Relaxed structures from a DFT study of Os on Si's site in SiO2 (P3221)

They can include metastable forms and reference structures, such as a clean host or a free molecule. Learned potentials proposed many of the starting structures, and made any amorphous part.

A periodic cell (O96OsSi47, charge +1, net moment 1 μB), relaxed in r2SCAN:
144
Lattice="-12.2978 4.2601 0 -2.4596 -12.7802 0 7.3787 4.2601 10.8319" pbc="T T T"
Os -13.486 -6.312 0
Si -3.594 -6.252 0.028
Si -10.999 -2.008 0.01
Si -6.073 -2.004 -0.001
Si -1.175 -2.015 0.004
Si -8.548 2.252 0.013
O -4.584 -10.323 0.639
O -9.539 -1.757 0.645
O -12.001 2.483 0.623
O -7.085 2.513 0.63
O -7.11 -6.001 0.688
O -2.151 -5.974 0.687
O -4.616 -1.773 0.653
O -12.071 -5.617 0.946
O -9.63 -6.714 1.082
O -4.629 -6.744 1.163
O -11.992 -2.518 1.179
O -7.076 -2.507 1.162
O -2.163 -2.501 1.188
O -9.543 1.759 1.183
O -4.609 1.793 1.154
O -2.198 -11.245 1.346
Si -6.084 -6.521 1.821
Si -1.147 -6.528 1.826
Si -8.529 -2.251 1.806
Si -3.634 -2.298 1.824
Si -11.015 1.985 1.804
Si -6.077 2.009 1.792
Si -3.729 -10.832 1.899
Si -10.972 -6.44 1.908
O -6.596 -7.925 2.427
O -1.704 -7.94 2.393
O -11.63 -7.834 2.362
O -4.14 -3.699 2.445
O -6.584 0.618 2.427
O 0.761 -3.652 2.455
O -9.047 -3.638 2.453
O -1.801 0.577 2.503
O 1.325 -1.128 2.945
O -3.561 -9.68 2.996
O -1.059 -5.461 3.034
O -6.017 -5.432 3.011
O -3.618 -1.21 3.025
O -8.459 -1.133 2.973
O -6.032 3.127 2.957
O -10.807 -5.446 3.149
Si -7.55 -8.511 3.594
Si -2.611 -8.515 3.603
Si -5.074 -4.282 3.633
Si -0.149 -4.273 3.64
Si -7.514 0.012 3.604
Si -10.047 4.289 3.57
Si -9.9 -4.219 3.692
Si -2.715 -0.055 3.683
O -8.487 -7.342 4.2
O -3.533 -7.349 4.208
O -8.436 1.17 4.244
O 1.327 1.168 4.234
O -10.85 -3.082 4.311
O -5.996 -3.113 4.254
O -1.108 -3.135 4.262
O -3.632 1.115 4.3
O -9.064 3.687 4.694
O -1.672 -9.114 4.769
O -4.161 -4.887 4.825
O -8.93 -4.81 4.838
O 0.808 -4.845 4.811
O -6.577 -0.608 4.767
O -1.743 -0.645 4.825
O -4.161 3.655 4.765
Si -8.505 -6.261 5.406
Si -3.603 -6.278 5.417
Si -6.059 -1.99 5.412
Si -1.169 -2.024 5.433
Si -8.526 2.325 5.369
Si -3.645 2.278 5.426
Si 1.295 2.276 5.415
Si 1.333 -6.219 5.469
O -7.027 -6.121 6.025
O 0.3 -1.757 6.038
O -2.169 2.515 6.029
O 2.76 2.497 6.043
O -7.067 2.65 5.987
O -2.151 -6.022 6.067
O -4.6 -1.754 6.068
O -9.521 -1.696 6.146
O -4.579 -6.875 6.565
O 0.316 -6.749 6.604
O -7.054 -2.49 6.588
O -2.144 -2.542 6.617
O 2.784 -2.43 6.553
O -4.638 1.82 6.614
O 0.29 1.779 6.576
O -7.068 6.031 6.556
Si -6.051 -6.666 7.18
Si -1.148 -6.514 7.237
Si -3.606 -2.272 7.23
Si 1.315 -2.241 7.198
Si -1.176 2.015 7.205
Si 3.769 1.996 7.203
Si -6.124 2.083 7.165
Si -8.504 -2.277 7.254
O -6.757 0.681 7.664
O 0.815 -3.636 7.842
O -1.719 0.625 7.82
O 3.249 0.608 7.837
O -4.161 4.763 7.838
O -1.675 -7.896 7.877
O -9.034 -3.668 7.867
O -4.162 -3.661 7.856
O -5.975 -5.551 8.354
O -1.076 -5.386 8.395
O -3.539 -1.181 8.424
O 1.363 -1.137 8.376
O -6.081 3.091 8.426
O -1.106 3.124 8.379
O 3.832 3.106 8.377
O 3.918 -5.481 8.492
Si -7.495 0.045 8.931
Si 2.307 -8.535 9.023
Si -5.066 -4.392 8.952
Si -0.119 -4.244 9.015
Si -2.611 0.01 9.013
Si 2.318 -0.003 9.009
Si -5.108 4.227 9.04
Si -0.16 4.259 9.028
O -6.199 -3.284 9.506
O 1.38 -7.374 9.653
O -1.055 -3.104 9.67
O -3.553 1.141 9.669
O 1.393 1.14 9.665
O -6.022 5.404 9.654
O -1.102 5.411 9.666
O 3.915 -3.185 9.765
O -6.211 -0.491 9.865
O 3.267 -0.647 10.148
O -4.19 -4.876 10.207
O 0.836 -4.861 10.169
O -1.642 -0.583 10.162
O -4.174 3.63 10.213
O 0.771 3.638 10.194
O 5.691 3.64 10.205
Si 1.315 -6.256 10.813
Si -1.156 -1.971 10.814

A periodic cell (O96OsSi47), relaxed in r2SCAN:
144
Lattice="-12.2978 4.2601 0 -2.4596 -12.7802 0 7.3787 4.2601 10.8319" pbc="T T T"
Si -6.027 -10.522 0.006
Si -8.562 -6.248 0.015
Si -3.61 -6.241 0.004
Si -6.076 -2.001 0.001
Si -8.54 2.267 0.014
O -9.54 -1.749 0.637
O -11.996 2.462 0.61
O -7.07 2.511 0.626
O -4.55 -10.353 0.65
O -7.121 -5.993 0.696
O -2.161 -5.991 0.665
O -4.616 -1.783 0.651
O -12.047 -5.636 0.807
O -9.631 -6.721 1.126
O -4.638 -6.74 1.145
O -11.988 -2.498 1.172
O -7.08 -2.501 1.162
O -2.16 -2.524 1.161
O -9.533 1.775 1.19
O -4.593 1.786 1.163
O -2.083 -11.082 1.496
Si -6.087 -6.518 1.815
Si -1.152 -6.54 1.805
Si -11.062 -6.409 1.828
Si -8.538 -2.25 1.802
Si -3.62 -2.297 1.814
Si -11.011 1.993 1.803
Si -6.065 2.006 1.788
Si -3.639 -10.811 1.91
O -6.596 -7.92 2.428
O -1.699 -7.941 2.392
O -11.636 -7.825 2.364
O -9.055 -3.635 2.445
O -6.584 0.615 2.417
O -4.128 -3.688 2.457
O 0.775 -3.652 2.452
O -1.739 0.594 2.519
O 1.308 -1.124 2.943
O -3.633 -9.638 3.022
O -1.064 -5.454 3.005
O -6.002 -5.432 3.009
O -3.579 -1.193 2.996
O -8.464 -1.13 2.968
O -6.019 3.115 2.96
O -10.855 -5.429 3.103
Si -10.06 4.308 3.549
Si -7.541 -8.518 3.594
Si -2.621 -8.513 3.591
Si -5.072 -4.276 3.635
Si -0.147 -4.279 3.623
Si -7.515 0.014 3.596
Si -9.929 -4.241 3.661
Si -2.675 -0.042 3.667
O -8.476 -7.364 4.219
O -3.498 -7.304 4.187
O -6.006 -3.111 4.242
O -8.435 1.171 4.239
O -10.836 -3.082 4.316
O -1.102 -3.138 4.251
O -3.612 1.108 4.294
O 1.309 1.149 4.269
O -9.083 3.686 4.676
O -1.691 -9.115 4.767
O -4.167 -4.869 4.84
O 0.799 -4.856 4.802
O -8.948 -4.831 4.804
O -1.74 -0.655 4.83
O -6.572 -0.606 4.752
O -4.141 3.648 4.757
Si -8.51 -6.263 5.401
Si -3.599 -6.267 5.414
Si -6.068 -1.99 5.404
Si -1.173 -2.038 5.433
Si -8.536 2.336 5.355
Si -3.641 2.267 5.422
Si 1.284 2.281 5.417
Si 1.334 -6.223 5.47
O -7.038 -6.104 6.036
O 2.751 2.514 6.044
O -7.078 2.677 5.968
O -2.164 -5.998 6.099
O -4.608 -1.769 6.058
O 0.287 -1.775 6.057
O -2.179 2.501 6.056
O -9.539 -1.672 6.175
O -4.59 -6.912 6.52
O 2.776 -2.426 6.539
O 0.303 -6.756 6.594
O -2.158 -2.569 6.601
O -7.074 -2.482 6.569
O -4.66 1.809 6.587
O 0.292 1.797 6.596
O -7.076 6.04 6.555
Si -6.146 2.077 7.143
Si -6.047 -6.686 7.164
Si -1.148 -6.51 7.248
Si -3.617 -2.291 7.224
Si 1.319 -2.245 7.207
Si -1.176 2.008 7.225
Si 3.761 2.01 7.199
Si -8.503 -2.251 7.274
O -6.81 0.69 7.618
O -4.17 -3.677 7.848
O -1.696 0.611 7.838
O 3.244 0.624 7.84
O -4.172 4.733 7.796
O -1.683 -7.893 7.881
O -9.041 -3.651 7.866
O 0.827 -3.634 7.869
O -5.921 -5.617 8.361
O -1.047 -5.397 8.416
O -3.538 -1.18 8.393
O 1.374 -1.131 8.377
O -6.088 3.078 8.412
O -1.109 3.122 8.397
O 3.829 3.121 8.372
O 3.947 -5.472 8.516
Si 2.312 -8.528 9.023
Si -5.081 -4.397 8.958
Si -0.1 -4.25 9.046
Si -2.615 -0.008 9.017
Si 2.314 0.013 9.012
Si -7.481 0.085 8.95
Si -5.107 4.212 9.014
Si -0.163 4.261 9.038
O -6.26 -3.367 9.457
O -3.533 1.153 9.648
O -6.013 5.398 9.627
O 1.386 -7.375 9.667
O -1.048 -3.125 9.702
O 3.852 -3.119 9.688
O 1.376 1.154 9.656
O -1.101 5.408 9.68
O -6.22 -0.316 9.92
O -4.168 -4.872 10.197
O 0.864 -4.866 10.193
O -1.654 -0.607 10.164
O 3.256 -0.604 10.173
O -4.17 3.627 10.189
O 0.779 3.647 10.199
O 5.692 3.625 10.194
Os -6.222 -2.034 10.702
Si -3.62 2.249 10.827
Si 6.213 2.232 10.817

A periodic cell (O96OsSi47, charge -1, net moment 3 μB), relaxed in r2SCAN:
144
Lattice="-12.2978 4.2601 0 -2.4596 -12.7802 0 7.3787 4.2601 10.8319" pbc="T T T"
Si -6.015 -10.548 0.019
Si -8.584 -6.23 0.003
Si -6.066 -2.003 0.006
O -9.536 -1.743 0.636
O -12.003 2.421 0.609
O -7.115 2.584 0.611
O -4.551 -10.446 0.68
O -7.155 -6.014 0.719
O -2.16 -5.891 0.711
O -4.623 -1.755 0.681
O -4.64 -6.759 1.089
O -9.741 -6.616 1.05
O -4.641 1.803 1.144
O -12.211 -5.434 1.203
O -11.996 -2.461 1.164
O -7.081 -2.509 1.157
O -2.169 -2.506 1.177
O -9.534 1.761 1.186
O -2.099 -11.51 1.382
Si -6.073 -6.54 1.79
Si -1.149 -6.49 1.819
Si -3.626 -2.295 1.834
Si -8.536 -2.244 1.8
Si -11.008 1.992 1.801
Si -6.107 2.056 1.763
Si -3.538 -10.976 1.851
Si -11.09 -6.332 1.915
O -6.569 -7.941 2.415
O -1.738 -7.868 2.387
O -11.61 -7.797 2.388
O -4.122 -3.71 2.435
O -6.629 0.667 2.398
O 0.793 -3.65 2.474
O -9.05 -3.625 2.452
O -1.781 0.528 2.555
O -3.466 -9.764 2.945
O 1.319 -1.131 2.942
O -6.047 3.164 2.94
O -5.981 -5.455 2.985
O -1.045 -5.439 3.041
O -3.621 -1.229 3.049
O -8.466 -1.115 2.956
O -10.707 -5.506 3.257
Si -10.067 4.32 3.532
Si -2.598 -8.559 3.556
Si -7.544 -8.494 3.58
Si -5.045 -4.311 3.623
Si -0.137 -4.258 3.645
Si -7.516 0.027 3.589
Si -9.87 -4.223 3.712
Si -2.717 -0.062 3.705
O -3.553 -7.435 4.224
O -8.441 -7.3 4.19
O -1.113 -3.122 4.243
O -10.832 -3.074 4.306
O -5.961 -3.146 4.25
O -3.652 1.104 4.31
O 1.297 1.147 4.272
O -8.425 1.165 4.276
O -1.615 -9.093 4.727
O -6.547 -0.631 4.699
O -9.095 3.694 4.663
O -4.167 3.653 4.748
O -4.131 -4.943 4.798
O 0.796 -4.838 4.832
O -8.853 -4.747 4.858
O -1.821 -0.676 4.903
Si -3.598 -6.34 5.411
Si -8.466 -6.221 5.398
Si -6.059 -2.004 5.392
Si -3.666 2.278 5.419
Si 1.307 2.298 5.398
Si -8.544 2.36 5.359
Si 1.342 -6.218 5.468
Si -1.241 -2.07 5.463
O -6.99 -6.109 6.02
O -2.194 2.527 6.031
O 2.772 2.506 6.032
O -7.089 2.75 5.957
O -2.149 -6.062 6.067
O 0.218 -1.798 6.087
O -9.522 -1.683 6.137
O -4.621 -1.747 6.075
O -7.087 -2.503 6.527
O 2.746 -2.388 6.529
O -7.049 6.069 6.535
O -4.574 -6.909 6.568
O 0.322 -6.762 6.596
O -2.228 -2.678 6.59
O -4.679 1.839 6.594
O 0.294 1.868 6.58
Si -6.177 2.103 7.128
Si -6.04 -6.668 7.196
Si -1.133 -6.515 7.241
Si 1.292 -2.233 7.207
Si 3.785 2.011 7.185
Si -1.178 2.065 7.2
Si -8.503 -2.264 7.258
Si -3.664 -2.312 7.255
O -6.904 0.735 7.522
O 3.219 -7.916 7.837
O 3.269 0.617 7.814
O -1.672 0.67 7.823
O -4.193 4.74 7.79
O -1.653 -7.889 7.903
O -4.309 -3.623 7.92
O 0.843 -3.617 7.903
O 1.339 -1.089 8.346
O -5.979 -5.612 8.388
O -1.036 -5.382 8.391
O 3.905 -5.445 8.448
O -3.439 -1.172 8.365
O -6.1 3.075 8.42
O 3.827 3.107 8.368
O -1.129 3.18 8.372
Si -7.345 -0.025 8.885
Si 2.307 -8.53 9.018
Si -5.293 -4.297 9.033
Si -2.569 0.016 8.995
Si 2.345 -0.007 8.985
Si -5.118 4.214 9.011
Si -0.167 4.289 9.042
Si -0.089 -4.257 9.063
O -6.522 -3.355 9.461
O -5.969 -0.573 9.503
O -6.036 5.381 9.641
O 1.363 -7.396 9.67
O -1.05 -3.145 9.729
O -3.507 1.143 9.662
O 1.449 1.136 9.685
O -1.088 5.449 9.675
O 4.096 -3.261 9.809
O 3.298 -0.72 10.069
O -1.573 -0.574 10.118
O 0.884 -4.886 10.194
O -4.303 -4.848 10.216
O -4.156 3.629 10.167
O 0.756 3.625 10.193
O 5.671 3.608 10.188
Os -6.084 -2.007 10.806
Si 3.836 -2.043 10.82
Si 6.204 2.231 10.82
Si -3.615 2.257 10.821
Si -1.212 6.585 10.827
